Relaxed structures from a DFT study of these cases:
- a Si vacancy with added 2 H near the interface of SiO2 on the polar faces of 4H-SiC
- a Si vacancy near the interface of SiO2 on the polar faces of 4H-SiC

They can include metastable forms and reference structures, such as a clean host or a free molecule. Learned potentials proposed many of the starting structures, and made any amorphous part.

A periodic cell (C91H10O63Si119, net moment 2 μB), relaxed in r2SCAN:
283
Lattice="11.0972 0 0 -0.4268 11.089 0 -0.8096 0.6209 25.9901" pbc="T T T"
C 4.057 4.634 0.494
C 4.927 1.633 0.636
C 3.168 7.623 0.618
C 10.846 0.109 0.75
C 7.956 1.039 0.723
C 1.881 2.38 0.745
C 0.968 5.299 0.715
C 6.155 6.861 0.689
C 8.272 9.024 0.69
C 2.313 10.558 0.745
C 10.009 3.049 0.771
C 7.029 3.887 0.765
C 9.179 6.064 0.803
C 0.179 8.286 0.789
C 5.299 9.814 0.77
Si 3.621 2.897 1.221
Si 2.75 5.851 1.159
Si 6.592 2.172 1.335
Si 5.734 5.127 1.282
Si 7.85 7.319 1.34
Si 4.874 8.083 1.321
Si 1.892 8.816 1.33
Si 7.029 10.319 1.257
Si 4.029 11.04 1.349
Si 1.454 0.659 1.365
Si 0.601 3.576 1.37
Si 8.733 4.314 1.378
Si -0.229 6.582 1.422
Si 9.979 9.497 1.363
Si 9.629 1.363 1.481
C 3.615 2.896 3.148
C 2.747 5.84 3.114
C 1.463 0.667 3.245
C 6.591 2.148 3.222
C 0.614 3.606 3.249
C 5.725 5.108 3.184
C 7.872 7.316 3.223
C 4.875 8.069 3.205
C 1.901 8.803 3.22
C 9.996 9.519 3.244
C 7.03 10.309 3.179
C 4.03 11.033 3.229
C 9.598 1.386 3.317
C 8.732 4.353 3.251
C -0.225 6.569 3.275
Si 6.167 0.426 3.848
Si 3.179 1.177 3.842
Si 5.305 3.382 3.829
Si 2.336 4.122 3.808
Si 7.435 5.591 3.843
Si 4.445 6.339 3.812
Si 1.492 7.069 3.838
Si 6.588 8.568 3.825
Si 0.206 1.893 3.909
Si 8.294 2.63 3.88
Si 10.441 4.841 3.881
Si 9.58 7.802 3.875
Si 3.603 9.303 3.853
Si 0.614 10.025 3.866
Si 8.723 10.749 3.885
C 6.166 0.414 5.742
C 3.178 1.171 5.745
C 5.308 3.374 5.729
C 2.338 4.12 5.72
C 7.439 5.593 5.735
C 4.45 6.34 5.718
C 1.489 7.071 5.735
C 6.587 8.563 5.726
C 3.604 9.3 5.75
C 0.196 1.896 5.785
C 8.293 2.63 5.763
C 10.439 4.848 5.762
C 9.585 7.807 5.757
C 0.616 10.03 5.76
C 8.723 10.754 5.766
Si 5.725 5.103 6.345
Si 7.867 7.327 6.348
Si 1.477 0.668 6.394
Si 9.575 1.394 6.381
Si 6.582 2.133 6.371
Si 3.608 2.889 6.376
Si 0.635 3.627 6.374
Si 8.723 4.36 6.368
Si 2.757 5.838 6.366
Si -0.219 6.577 6.365
Si 4.883 8.064 6.366
Si 1.9 8.799 6.374
Si 10.007 9.531 6.391
Si 7.015 10.276 6.382
Si 4.03 11.026 6.376
C 8.726 4.359 8.249
C 5.721 5.101 8.223
C -0.216 6.583 8.244
C 7.868 7.336 8.22
C 1.475 0.671 8.287
C 9.573 1.393 8.256
C 6.578 2.123 8.258
C 3.609 2.885 8.279
C 0.639 3.627 8.254
C 2.752 5.834 8.259
C 4.881 8.06 8.28
C 1.896 8.801 8.259
C 10.007 9.537 8.279
C 7.018 10.279 8.27
C 4.025 11.024 8.268
Si 6.987 3.855 8.838
Si 9.159 6.118 8.83
Si 7.872 0.913 8.917
Si 4.877 1.65 8.936
Si 1.906 2.402 8.921
Si 10.034 3.108 8.852
Si 4.03 4.61 8.908
Si 1.049 5.345 8.907
Si 6.173 6.817 8.863
Si 3.164 7.56 8.889
Si 0.194 8.304 8.9
Si 8.292 9.046 8.901
Si 5.308 9.795 8.902
Si 2.328 10.522 8.909
Si -0.667 11.268 8.907
C 10.049 3.1 10.716
C 6.985 3.831 10.694
C 9.173 6.124 10.684
C 6.327 6.674 10.702
C 7.888 0.923 10.835
C 1.903 2.413 10.831
C 4.034 4.612 10.822
C 1.051 5.341 10.822
C 3.104 7.546 10.766
C 0.19 8.303 10.796
C 8.298 9.048 10.804
C 5.356 9.995 10.755
C 2.32 10.527 10.804
C -0.668 11.279 10.802
C 4.871 1.661 10.873
Si 8.729 4.359 11.112
H 4.114 7.839 11.07
Si 1.469 0.681 11.415
Si 5.762 5.072 11.411
Si -0.249 6.566 11.407
Si 7.895 7.316 11.423
Si 1.891 8.809 11.429
Si 10.015 9.549 11.405
Si 9.592 1.432 11.461
Si 6.604 2.153 11.46
Si 3.593 2.908 11.505
Si 0.601 3.626 11.46
Si 2.762 5.841 11.458
Si 7.038 10.275 11.473
Si 3.999 11.006 11.503
H 5.012 8.19 12.563
C 8.736 4.349 12.838
C 1.478 0.685 13.275
C 5.813 5.089 13.293
C -0.278 6.541 13.311
C 7.903 7.285 13.327
C 1.89 8.804 13.312
C 10.021 9.566 13.275
C 9.589 1.462 13.441
C 6.62 2.179 13.394
C 0.567 3.634 13.418
C 2.792 5.869 13.366
C 7.029 10.28 13.367
C 4.016 10.987 13.424
C 3.582 2.929 13.47
C 4.939 8.083 13.656
Si 7.638 5.445 13.821
Si 8.357 2.885 13.894
Si 10.197 4.8 13.863
Si 1.429 7.078 13.911
Si 9.611 7.825 13.873
Si 0.621 10.053 13.898
Si 6.169 0.433 13.985
Si 3.161 1.159 13.977
Si 0.229 1.883 14.007
Si 5.347 3.412 13.978
Si 4.554 6.295 13.974
Si 8.743 10.789 13.952
Si 2.249 4.205 14.052
Si 6.696 8.544 14.071
Si 3.54 9.243 14.116
C 8.723 4.409 15.164
H 1.277 7.141 15.359
O 9.596 7.971 15.507
O 0.664 10.225 15.545
O 6.051 0.441 15.602
O 2.957 1.04 15.61
O 5.509 3.595 15.615
O 4.764 6.117 15.602
O 8.782 10.547 15.589
O 0.434 1.672 15.67
O 1.998 4.486 15.671
O 7.062 8.586 15.689
O 3.251 8.994 15.727
Si 1.533 0.552 16.24
Si 8.566 9.04 16.182
H 8.705 4.447 16.25
Si 5.174 4.869 16.558
H 10.396 1.765 17.096
Si 2.395 5.118 17.12
O 2.445 6.735 17.132
Si 6.215 0.769 17.162
Si 3.052 8.244 17.165
O 7.447 1.801 17.322
O 3.865 4.526 17.445
O 6.268 5.245 17.681
O 8.835 8.992 17.749
O 4.883 1.487 17.761
O 4.533 8.19 17.8
O 1.234 11.493 17.839
O 6.068 10.429 17.888
O 10.015 1.542 17.957
O 2.056 9.071 18.136
O 1.483 4.56 18.336
Si 8.606 2.166 18.391
O 8.725 3.787 18.528
Si 5.578 9.077 18.642
O 8.956 6.497 18.711
Si 8.41 8.008 18.959
O 6.796 8.088 19.023
Si 1.465 10.327 18.972
Si 4.549 2.219 19.174
O 2.981 2.588 19.312
Si 5.88 5.038 19.282
O 5.472 3.49 19.474
Si 8.705 5.091 19.493
Si 1.87 3.694 19.668
H 4.838 5.951 19.739
O 0.044 10.05 19.676
O 8.156 1.459 19.779
O 4.853 9.543 19.996
O 0.515 2.991 20.215
O 7.232 5.243 20.151
O 2.5 10.668 20.193
O 4.972 1.149 20.3
O 9.038 8.595 20.314
O 9.806 4.885 20.65
Si 4.056 10.755 20.685
Si 10.079 9.711 20.845
O 2.421 4.658 20.88
Si 8.654 1.182 21.286
Si -0.526 3.613 21.306
O 9.238 11.003 21.336
O 9.5 2.497 21.735
O 1.045 6.712 21.751
O -0.231 9.045 22.095
O 7.334 0.945 22.212
Si 1.643 5.261 22.176
O 4.515 10.66 22.236
O 0.403 4.232 22.506
Si 0.188 7.647 22.76
Si 5.615 11.525 23.072
O 9.958 6.803 23.197
O 2.529 5.526 23.504
O 5.213 1.573 23.832
O 8.829 4.461 24.088
O 1.136 7.914 24.052
O 4.094 3.702 24.212
O 9.764 2.032 24.308
O 5.08 5.988 24.303
O 3.933 8.179 24.26
O 6.673 8.248 24.267
O 2.384 10.114 24.324
O 8.706 10.374 24.323
O 6.159 10.657 24.308
O -0.005 11.235 24.321
O 2.613 1.583 24.356
Si 9.585 5.878 24.462
Si 3.675 5.18 24.599
Si 4.064 2.207 24.744
Si 5.319 7.512 24.811
Si 2.439 8.56 24.76
Si 7.314 9.669 24.828
Si 1.494 11.317 24.893
Si 9.629 11.625 24.876
Si 8.795 3.122 25.034
O 7.443 2.14 25.314
O -0.098 5.663 25.275
O 8.542 6.763 25.344
H 0.989 3.013 25.64
H 6.251 4.497 25.66
H -0.649 8.86 25.684
H 4.457 10.445 25.668

A periodic cell (C91H10O63Si119, charge +1, net moment 1 μB), relaxed in r2SCAN:
283
Lattice="11.0972 0 0 -0.4268 11.089 0 -0.8096 0.6209 25.9901" pbc="T T T"
C 4.058 4.632 0.49
C 4.927 1.632 0.633
C 3.17 7.623 0.612
C 10.849 0.107 0.744
C 7.96 1.038 0.714
C 1.883 2.38 0.74
C 0.967 5.295 0.704
C 6.158 6.859 0.683
C 8.276 9.023 0.685
C 2.315 10.557 0.74
C 10.01 3.046 0.766
C 7.029 3.885 0.76
C 9.184 6.059 0.792
C 0.183 8.285 0.784
C 5.301 9.813 0.765
Si 3.622 2.897 1.216
Si 2.753 5.854 1.153
Si 6.59 2.171 1.329
Si 5.734 5.127 1.276
Si 7.85 7.322 1.336
Si 4.876 8.083 1.315
Si 1.896 8.817 1.325
Si 7.03 10.318 1.25
Si 4.029 11.041 1.343
Si 1.456 0.658 1.359
Si 0.599 3.574 1.366
Si 8.734 4.31 1.373
Si -0.227 6.587 1.419
Si 9.98 9.498 1.358
Si 9.631 1.361 1.477
C 3.618 2.894 3.145
C 2.749 5.838 3.11
C 1.467 0.666 3.241
C 6.594 2.145 3.217
C 0.617 3.605 3.245
C 8.735 4.351 3.246
C 5.728 5.106 3.179
C 7.877 7.314 3.219
C 4.878 8.067 3.2
C 1.904 8.802 3.215
C 10 9.517 3.24
C 7.034 10.307 3.174
C 4.033 11.031 3.225
C 9.601 1.384 3.314
C -0.222 6.567 3.27
Si 6.168 0.425 3.845
Si 3.181 1.176 3.839
Si 5.307 3.381 3.825
Si 2.338 4.121 3.804
Si 7.437 5.589 3.84
Si 4.447 6.338 3.808
Si 1.497 7.07 3.836
Si 6.589 8.568 3.822
Si 3.606 9.303 3.849
Si 0.208 1.892 3.906
Si 8.296 2.628 3.876
Si 10.443 4.84 3.878
Si 9.582 7.803 3.873
Si 0.617 10.025 3.863
Si 8.726 10.748 3.882
C 6.17 0.411 5.739
C 3.182 1.169 5.743
C 5.312 3.371 5.726
C 2.342 4.117 5.716
C 7.444 5.59 5.731
C 4.455 6.338 5.715
C 1.494 7.069 5.732
C 6.591 8.56 5.723
C 3.609 9.298 5.745
C 0.2 1.894 5.782
C 8.296 2.627 5.759
C 10.443 4.846 5.758
C 9.589 7.804 5.754
C 0.62 10.029 5.757
C 8.727 10.751 5.763
Si 5.732 5.099 6.345
Si 7.872 7.322 6.348
Si 1.482 0.665 6.394
Si 9.58 1.391 6.379
Si 6.587 2.13 6.37
Si 3.613 2.886 6.376
Si 0.64 3.623 6.373
Si 8.729 4.356 6.366
Si 2.763 5.833 6.364
Si -0.213 6.574 6.364
Si 4.885 8.062 6.364
Si 1.906 8.797 6.372
Si 10.013 9.528 6.39
Si 7.021 10.273 6.381
Si 4.035 11.023 6.375
C 8.732 4.356 8.245
C 5.729 5.099 8.222
C -0.209 6.582 8.243
C 7.872 7.33 8.218
C 1.479 0.67 8.286
C 9.577 1.391 8.253
C 6.581 2.12 8.256
C 3.613 2.883 8.277
C 0.644 3.626 8.253
C 2.759 5.831 8.255
C 4.891 8.058 8.277
C 1.902 8.804 8.257
C 10.011 9.535 8.277
C 7.022 10.277 8.267
C 4.028 11.023 8.267
Si 6.994 3.85 8.838
Si 9.168 6.113 8.83
Si 7.877 0.911 8.918
Si 4.882 1.646 8.939
Si 1.911 2.399 8.924
Si 10.041 3.104 8.853
Si 4.037 4.606 8.91
Si 1.057 5.343 8.91
Si 6.183 6.811 8.864
Si 3.175 7.558 8.889
Si 0.202 8.302 8.903
Si 8.297 9.042 8.901
Si 5.314 9.793 8.903
Si 2.333 10.52 8.913
Si -0.662 11.265 8.91
C 10.05 3.098 10.716
C 6.985 3.84 10.691
C 9.166 6.124 10.681
C 6.231 6.764 10.733
C 2.975 7.509 10.734
C 7.888 0.928 10.833
C 1.904 2.413 10.831
C 4.04 4.609 10.821
C 1.044 5.334 10.822
C 0.185 8.303 10.797
C 8.294 9.045 10.8
C 5.355 9.996 10.754
C 2.319 10.532 10.807
C -0.67 11.28 10.802
C 4.874 1.658 10.872
Si 8.728 4.36 11.114
H 5.465 7.478 11.052
Si 1.465 0.684 11.422
Si 5.77 5.083 11.404
Si -0.256 6.566 11.41
Si 7.885 7.306 11.411
Si 10.007 9.554 11.411
Si 9.589 1.434 11.469
Si 6.604 2.161 11.463
Si 3.592 2.908 11.513
Si 0.598 3.622 11.47
Si 2.763 5.83 11.477
Si 1.889 8.825 11.452
Si 7.035 10.281 11.475
Si 3.996 11.003 11.513
H 4.913 8.222 12.567
C 8.736 4.346 12.839
C 1.473 0.687 13.278
C 5.81 5.093 13.287
C -0.285 6.541 13.311
C 7.894 7.284 13.316
C 1.882 8.808 13.325
C 10.014 9.568 13.276
C 9.585 1.462 13.444
C 6.617 2.182 13.393
C 0.564 3.633 13.421
C 2.786 5.867 13.374
C 7.022 10.283 13.362
C 4.01 10.988 13.429
C 3.579 2.93 13.471
C 4.914 8.09 13.659
Si 7.633 5.447 13.823
Si 8.352 2.888 13.901
Si 10.192 4.801 13.87
Si 1.421 7.08 13.918
Si 9.599 7.826 13.873
Si 0.61 10.058 13.909
Si 6.163 0.437 13.99
Si 3.156 1.161 13.984
Si 0.224 1.884 14.016
Si 5.344 3.418 13.981
Si 4.548 6.299 13.98
Si 8.733 10.79 13.958
Si 2.244 4.205 14.063
Si 6.681 8.545 14.06
Si 3.527 9.25 14.143
C 8.716 4.414 15.166
H 1.267 7.139 15.366
O 9.579 7.969 15.503
O 6.047 0.442 15.603
O 2.95 1.04 15.613
O 5.509 3.603 15.613
O 4.769 6.121 15.602
O 0.65 10.231 15.552
O 8.768 10.543 15.59
O 0.432 1.677 15.675
O 1.988 4.486 15.675
O 7.046 8.583 15.675
O 3.231 9.008 15.746
Si 8.547 9.036 16.183
Si 1.527 0.555 16.251
H 8.696 4.453 16.252
Si 5.172 4.874 16.564
H 10.4 1.779 17.113
Si 2.389 5.119 17.127
O 2.437 6.736 17.13
Si 6.214 0.765 17.168
Si 3.041 8.246 17.182
O 7.448 1.796 17.319
O 3.861 4.528 17.441
O 6.265 5.249 17.685
O 8.818 8.987 17.747
O 4.883 1.484 17.764
O 4.526 8.187 17.805
O 1.234 11.495 17.846
O 6.066 10.421 17.885
O 10.013 1.54 17.966
O 2.044 9.068 18.153
O 1.479 4.559 18.341
Si 8.602 2.166 18.394
O 8.721 3.788 18.524
Si 5.572 9.075 18.647
O 8.951 6.498 18.711
Si 8.401 8.005 18.963
O 6.788 8.083 19.029
Si 1.458 10.329 18.983
Si 4.548 2.218 19.177
O 2.98 2.587 19.31
Si 5.879 5.038 19.289
O 5.47 3.489 19.472
Si 8.703 5.091 19.492
Si 1.868 3.69 19.671
H 4.835 5.95 19.746
O 0.032 10.059 19.678
O 8.148 1.461 19.781
O 4.845 9.546 19.997
O 0.515 2.986 20.221
O 7.232 5.24 20.155
O 2.491 10.671 20.204
O 4.968 1.151 20.305
O 9.032 8.598 20.315
O 9.808 4.885 20.646
Si 4.049 10.756 20.688
Si 10.069 9.715 20.845
O 2.421 4.655 20.883
Si 8.649 1.186 21.286
Si -0.529 3.613 21.305
O 9.23 11.005 21.343
O 9.494 2.5 21.738
O 1.047 6.715 21.748
O -0.236 9.05 22.095
O 7.332 0.949 22.218
Si 1.639 5.261 22.172
O 4.51 10.659 22.24
O 0.396 4.237 22.508
Si 0.189 7.651 22.751
Si 5.614 11.522 23.068
O 9.958 6.806 23.191
O 2.523 5.528 23.506
O 5.216 1.567 23.841
O 1.134 7.918 24.049
O 8.825 4.461 24.087
O 4.097 3.701 24.21
O 9.767 2.03 24.305
O 5.083 5.984 24.301
O 3.936 8.178 24.256
O 6.682 8.239 24.266
O 2.392 10.116 24.322
O 8.709 10.369 24.321
O 6.158 10.65 24.306
O -0.002 11.229 24.318
O 2.61 1.587 24.355
Si 9.586 5.877 24.448
Si 3.675 5.179 24.589
Si 4.063 2.206 24.737
Si 2.441 8.559 24.748
Si 5.322 7.509 24.801
Si 7.316 9.666 24.819
Si 1.497 11.316 24.883
Si 9.632 11.621 24.866
Si 8.796 3.119 25.026
O 7.445 2.135 25.312
O -0.1 5.67 25.274
O 8.552 6.764 25.345
H 0.991 3.013 25.635
H 6.252 4.493 25.655
H -0.644 8.858 25.679
H 4.46 10.444 25.663

A periodic cell (C91H10O63Si119), relaxed in r2SCAN:
283
Lattice="11.0972 0 0 -0.4268 11.089 0 -0.8096 0.6209 25.9901" pbc="T T T"
C 4.06 4.633 0.494
C 4.929 1.632 0.637
C 3.17 7.623 0.617
C 10.849 0.108 0.749
C 7.959 1.038 0.723
C 1.884 2.38 0.745
C 0.971 5.298 0.715
C 6.158 6.86 0.688
C 8.275 9.023 0.69
C 2.316 10.557 0.745
C 10.012 3.048 0.771
C 7.032 3.886 0.764
C 9.182 6.063 0.803
C 0.182 8.285 0.789
C 5.302 9.813 0.77
Si 3.623 2.896 1.222
Si 2.753 5.85 1.159
Si 6.595 2.172 1.335
Si 5.738 5.127 1.282
Si 7.853 7.318 1.34
Si 4.877 8.082 1.321
Si 1.894 8.815 1.33
Si 7.032 10.317 1.257
Si 4.032 11.04 1.349
Si 1.457 0.659 1.365
Si 0.604 3.576 1.37
Si 8.737 4.313 1.378
Si -0.226 6.582 1.422
Si 9.982 9.496 1.363
Si 9.632 1.362 1.481
C 3.619 2.895 3.149
C 2.75 5.84 3.114
C 1.467 0.666 3.245
C 6.594 2.147 3.222
C 0.617 3.606 3.249
C 5.728 5.107 3.183
C 7.876 7.315 3.223
C 4.878 8.068 3.204
C 1.904 8.803 3.219
C 9.999 9.518 3.244
C 7.034 10.308 3.179
C 4.034 11.033 3.229
C 9.601 1.385 3.317
C 8.736 4.352 3.251
C -0.222 6.568 3.275
Si 6.17 0.425 3.848
Si 3.183 1.176 3.843
Si 5.309 3.381 3.829
Si 2.339 4.121 3.808
Si 7.439 5.59 3.842
Si 4.449 6.338 3.811
Si 1.496 7.069 3.839
Si 6.591 8.567 3.825
Si 0.209 1.893 3.909
Si 8.297 2.629 3.88
Si 10.445 4.841 3.881
Si 9.584 7.801 3.875
Si 3.607 9.303 3.852
Si 0.617 10.025 3.866
Si 8.727 10.748 3.885
C 6.17 0.413 5.742
C 3.181 1.171 5.745
C 5.312 3.373 5.729
C 2.342 4.12 5.72
C 7.444 5.591 5.734
C 4.456 6.339 5.717
C 1.494 7.071 5.735
C 6.591 8.561 5.726
C 3.608 9.3 5.748
C 0.199 1.895 5.785
C 8.296 2.628 5.762
C 10.443 4.848 5.762
C 9.589 7.806 5.757
C 0.619 10.03 5.76
C 8.726 10.753 5.766
Si 5.731 5.101 6.346
Si 7.871 7.324 6.349
Si 1.48 0.667 6.395
Si 9.578 1.393 6.38
Si 6.585 2.132 6.371
Si 3.612 2.889 6.377
Si 0.639 3.626 6.374
Si 8.728 4.358 6.367
Si 2.763 5.837 6.366
Si -0.214 6.577 6.365
Si 4.886 8.063 6.364
Si 1.904 8.8 6.373
Si 10.011 9.53 6.391
Si 7.019 10.275 6.382
Si 4.033 11.025 6.375
C 8.733 4.357 8.247
C 5.73 5.099 8.224
C -0.208 6.583 8.245
C 7.874 7.33 8.22
C 1.478 0.672 8.287
C 9.576 1.391 8.255
C 6.581 2.121 8.258
C 3.614 2.885 8.279
C 0.644 3.628 8.255
C 2.761 5.834 8.258
C 4.893 8.057 8.276
C 1.902 8.805 8.258
C 10.011 9.536 8.279
C 7.02 10.277 8.27
C 4.027 11.023 8.268
Si 6.994 3.852 8.837
Si 9.168 6.115 8.828
Si 7.874 0.912 8.916
Si 4.88 1.648 8.936
Si 1.909 2.402 8.922
Si 10.04 3.107 8.851
Si 4.037 4.609 8.909
Si 1.058 5.347 8.908
Si 6.184 6.812 8.862
Si 3.177 7.565 8.887
Si 0.201 8.305 8.9
Si 8.295 9.043 8.899
Si 5.309 9.792 8.901
Si 2.33 10.524 8.91
Si -0.665 11.267 8.907
C 10.05 3.098 10.715
C 6.988 3.838 10.692
C 9.17 6.122 10.682
C 6.237 6.759 10.733
C 2.989 7.521 10.736
C 7.885 0.922 10.834
C 1.905 2.414 10.831
C 4.043 4.611 10.822
C 1.051 5.338 10.823
C 0.185 8.306 10.798
C 8.294 9.043 10.801
C 5.345 9.983 10.755
C 2.317 10.535 10.806
C -0.671 11.28 10.802
C 4.873 1.659 10.872
Si 8.732 4.357 11.111
H 5.475 7.47 11.056
Si 1.465 0.684 11.417
Si 5.776 5.079 11.399
Si -0.251 6.565 11.404
Si 7.891 7.302 11.406
Si 1.89 8.826 11.444
Si 10.008 9.552 11.405
Si 9.589 1.431 11.46
Si 6.606 2.158 11.456
Si 3.595 2.908 11.505
Si 0.601 3.623 11.463
Si 2.772 5.834 11.47
Si 7.033 10.273 11.469
Si 3.996 11.003 11.505
H 4.913 8.219 12.569
C 8.736 4.348 12.837
C 1.472 0.687 13.277
C 5.811 5.093 13.287
C -0.283 6.542 13.309
C 7.896 7.284 13.315
C 1.883 8.809 13.322
C 10.014 9.568 13.275
C 9.584 1.462 13.441
C 6.618 2.181 13.391
C 0.564 3.634 13.419
C 2.788 5.868 13.372
C 7.021 10.281 13.361
C 4.01 10.989 13.427
C 3.579 2.93 13.47
C 4.916 8.089 13.66
Si 7.635 5.446 13.818
Si 8.354 2.887 13.894
Si 10.194 4.801 13.864
Si 1.423 7.079 13.911
Si 9.602 7.825 13.867
Si 0.612 10.057 13.902
Si 6.164 0.436 13.983
Si 3.157 1.161 13.977
Si 0.224 1.884 14.009
Si 5.345 3.416 13.974
Si 4.549 6.298 13.975
Si 8.734 10.789 13.95
Si 2.246 4.204 14.054
Si 6.683 8.543 14.055
Si 3.529 9.25 14.135
C 8.719 4.412 15.163
H 1.272 7.139 15.36
O 9.582 7.968 15.501
O 0.652 10.229 15.549
O 6.051 0.442 15.6
O 2.951 1.041 15.61
O 5.507 3.599 15.611
O 4.767 6.12 15.601
O 8.768 10.544 15.586
O 0.43 1.675 15.673
O 1.995 4.484 15.673
O 7.047 8.582 15.675
O 3.235 9.011 15.745
Si 1.528 0.554 16.242
H 8.7 4.451 16.25
Si 8.549 9.035 16.174
Si 5.174 4.872 16.556
H 10.393 1.767 17.097
Si 2.393 5.119 17.12
O 2.439 6.736 17.132
Si 6.213 0.766 17.161
Si 3.043 8.246 17.175
O 7.444 1.798 17.324
O 3.865 4.53 17.444
O 6.267 5.246 17.68
O 8.819 8.987 17.742
O 4.881 1.485 17.76
O 4.526 8.188 17.806
O 1.234 11.493 17.841
O 6.064 10.425 17.885
O 10.013 1.541 17.958
O 2.047 9.066 18.152
O 1.483 4.561 18.337
Si 8.603 2.164 18.392
O 8.723 3.787 18.528
Si 5.573 9.076 18.644
O 8.952 6.497 18.711
Si 8.403 8.007 18.956
O 6.79 8.085 19.026
Si 1.46 10.33 18.978
Si 4.548 2.219 19.172
O 2.981 2.588 19.31
Si 5.879 5.038 19.281
O 5.471 3.489 19.47
Si 8.703 5.091 19.493
Si 1.869 3.694 19.668
H 4.835 5.949 19.739
O 0.037 10.059 19.68
O 8.155 1.458 19.78
O 4.848 9.546 19.997
O 0.515 2.991 20.216
O 7.23 5.241 20.151
O 2.496 10.672 20.198
O 4.971 1.151 20.3
O 9.035 8.598 20.309
O 9.806 4.885 20.649
Si 4.053 10.758 20.687
Si 10.073 9.712 20.846
O 2.422 4.657 20.881
Si 8.652 1.184 21.288
Si -0.527 3.614 21.306
O 9.233 11.002 21.342
O 9.499 2.498 21.735
O 1.046 6.713 21.751
O -0.235 9.043 22.093
O 7.332 0.949 22.214
Si 1.644 5.261 22.176
O 4.514 10.663 22.238
O 0.402 4.233 22.505
Si 0.189 7.646 22.76
Si 5.615 11.526 23.073
O 9.96 6.802 23.197
O 2.53 5.527 23.505
O 5.215 1.573 23.837
O 8.831 4.46 24.088
O 1.138 7.916 24.05
O 4.094 3.701 24.211
O 9.768 2.031 24.308
O 5.082 5.987 24.302
O 3.935 8.178 24.26
O 6.676 8.246 24.267
O 2.387 10.114 24.324
O 8.708 10.373 24.323
O 6.161 10.655 24.307
O -0.002 11.233 24.321
O 2.614 1.583 24.357
Si 9.588 5.877 24.462
Si 3.676 5.18 24.6
Si 4.065 2.207 24.745
Si 5.321 7.511 24.811
Si 2.441 8.559 24.76
Si 7.316 9.668 24.828
Si 1.497 11.316 24.893
Si 9.632 11.624 24.876
Si 8.798 3.121 25.034
O 7.446 2.139 25.314
O -0.095 5.663 25.275
O 8.544 6.762 25.344
H 0.992 3.013 25.64
H 6.255 4.496 25.66
H -0.646 8.859 25.684
H 4.46 10.445 25.668
